Relaxed structures from a DFT study of HCl adsorbed on bare InP(110)

They can include metastable forms and reference structures, such as a clean host or a free molecule. Learned potentials proposed many of the starting structures, and made any amorphous part.

A slab (ClHIn30P30), relaxed in r2SCAN+rVV10 with the first 24 atoms held:
62
Lattice="12.4857 0 0 0 11.7716 0 0 0 26" pbc="T T F"
P 2.082 1.655 5
P 6.243 1.657 5.001
P 10.404 1.655 5
P 2.081 7.543 5.002
P 6.243 7.545 5.001
P 10.405 7.543 5.002
In 0 0.414 5.651
In 4.163 0.413 5.651
In 8.323 0.413 5.651
In 0 6.3 5.651
In 4.162 6.301 5.651
In 8.323 6.301 5.651
In 2.083 2.927 7.23
In 6.243 2.928 7.231
In 10.403 2.927 7.23
In 2.08 8.813 7.234
In 6.243 8.815 7.232
In 10.406 8.813 7.234
P 0 4.403 7.308
P 4.162 4.407 7.311
P 8.323 4.407 7.311
P 0 10.293 7.313
P 4.161 10.292 7.313
P 8.325 10.292 7.313
In 0.019 0.018 9.378
In 4.17 0.002 9.398
In 8.303 0.015 9.382
P 2.092 1.516 9.4
P 6.236 1.521 9.405
P 10.406 1.488 9.369
In 4.165 5.877 9.406
In 8.312 5.903 9.395
In 12.481 5.891 9.401
P 2.085 7.376 9.38
P 6.231 7.391 9.38
P 10.401 7.395 9.388
In 10.363 3.032 11.407
P 12.483 10.242 11.414
P 8.309 10.262 11.437
In 2.082 2.952 11.546
P -0.001 4.431 11.514
P 4.167 4.418 11.512
P 8.306 4.482 11.481
In 2.101 8.781 11.537
P 4.182 10.265 11.463
In 6.27 2.964 11.555
In 6.256 8.73 11.582
In 10.379 8.755 11.585
In 0.216 0.282 13.095
In 8.084 0.305 13.128
In 4.168 0.383 13.114
In 4.202 6.322 13.195
In 12.462 6.349 13.189
P 10.4 1.354 13.409
In 8.364 6.068 13.52
P 2.117 1.674 13.808
P 6.182 1.7 13.828
P 6.284 7.535 13.814
P 2.094 7.556 13.783
P 10.399 7.586 13.812
H 10.381 2.249 14.504
Cl 8.576 4.344 15.209

A slab (ClHIn30P30), relaxed in r2SCAN+rVV10 with the first 24 atoms held:
62
Lattice="12.4857 0 0 0 11.7716 0 0 0 26" pbc="T T F"
P 2.082 1.655 5
P 6.243 1.657 5.001
P 10.404 1.655 5
P 2.081 7.543 5.002
P 6.243 7.545 5.001
P 10.405 7.543 5.002
In 0 0.414 5.651
In 4.163 0.413 5.651
In 8.323 0.413 5.651
In 0 6.3 5.651
In 4.162 6.301 5.651
In 8.323 6.301 5.651
In 2.083 2.927 7.23
In 6.243 2.928 7.231
In 10.403 2.927 7.23
In 2.08 8.813 7.234
In 6.243 8.815 7.232
In 10.406 8.813 7.234
P 0 4.403 7.308
P 4.162 4.407 7.311
P 8.323 4.407 7.311
P 0 10.293 7.313
P 4.161 10.292 7.313
P 8.325 10.292 7.313
In 0.001 0.014 9.389
In 4.162 0.012 9.39
In 8.326 0.011 9.391
P 2.082 1.512 9.394
P 6.245 1.509 9.39
P 10.405 1.511 9.389
In 0.002 5.891 9.389
In 4.161 5.895 9.39
In 8.321 5.897 9.389
P 2.08 7.393 9.392
P 6.241 7.395 9.389
P 10.405 7.389 9.389
In 6.245 2.931 11.546
In 10.402 2.925 11.549
P 4.16 4.4 11.465
P 8.325 4.412 11.468
P 12.484 4.404 11.471
In 2.079 8.814 11.549
In 6.246 8.816 11.545
In 10.409 8.815 11.539
P 0 10.291 11.455
P 4.162 10.29 11.467
P 8.326 10.294 11.471
In 2.076 2.923 11.559
In 4.16 0.414 13.125
In 8.324 0.42 13.13
In 0.01 6.302 13.126
In 4.173 6.295 13.119
In 8.329 6.307 13.127
In 12.466 0.356 13.18
P 2.071 1.638 13.778
P 6.238 1.658 13.777
P 10.4 1.664 13.773
P 2.095 7.535 13.778
P 6.247 7.545 13.778
P 10.415 7.548 13.776
Cl 0.032 10.423 15.576
H 0.868 11.264 16.077

A slab (ClHIn30P30), relaxed in r2SCAN+rVV10 with the first 24 atoms held:
62
Lattice="12.4857 0 0 0 11.7716 0 0 0 26" pbc="T T F"
P 2.082 1.655 5
P 6.243 1.657 5.001
P 10.404 1.655 5
P 2.081 7.543 5.002
P 6.243 7.545 5.001
P 10.405 7.543 5.002
In 0 0.414 5.651
In 4.163 0.413 5.651
In 8.323 0.413 5.651
In 0 6.3 5.651
In 4.162 6.301 5.651
In 8.323 6.301 5.651
In 2.083 2.927 7.23
In 6.243 2.928 7.231
In 10.403 2.927 7.23
In 2.08 8.813 7.234
In 6.243 8.815 7.232
In 10.406 8.813 7.234
P 0 4.403 7.308
P 4.162 4.407 7.311
P 8.323 4.407 7.311
P 0 10.293 7.313
P 4.161 10.292 7.313
P 8.325 10.292 7.313
In 4.154 0.017 9.396
In 8.321 0.008 9.405
P 2.072 1.505 9.379
P 6.241 1.511 9.387
P 10.412 1.491 9.379
In 0.01 5.883 9.395
In 4.145 5.901 9.381
In 8.344 5.902 9.378
P 2.076 7.404 9.405
P 6.247 7.374 9.37
P 10.419 7.399 9.401
In 0.006 11.764 9.407
P 4.151 4.375 11.436
P 8.326 4.356 11.414
In 6.204 8.918 11.409
In 10.429 2.894 11.536
P 0.025 4.378 11.461
In 10.409 8.836 11.547
P 0.008 10.303 11.512
P 8.326 10.315 11.515
P 4.146 10.366 11.481
In 2.099 2.843 11.582
In 6.222 2.869 11.584
In 2.111 8.848 11.555
In 3.925 6.188 13.128
In 8.544 6.166 13.094
In 0.009 6.266 13.113
In 0.045 0.434 13.195
In 8.306 0.462 13.19
P 6.242 7.236 13.408
In 4.205 0.182 13.52
P 2.126 1.649 13.815
P 6.241 1.698 13.81
P 10.423 1.67 13.782
P 2.023 7.583 13.828
P 10.445 7.558 13.809
H 6.223 8.127 14.507
Cl 4.416 10.22 15.2
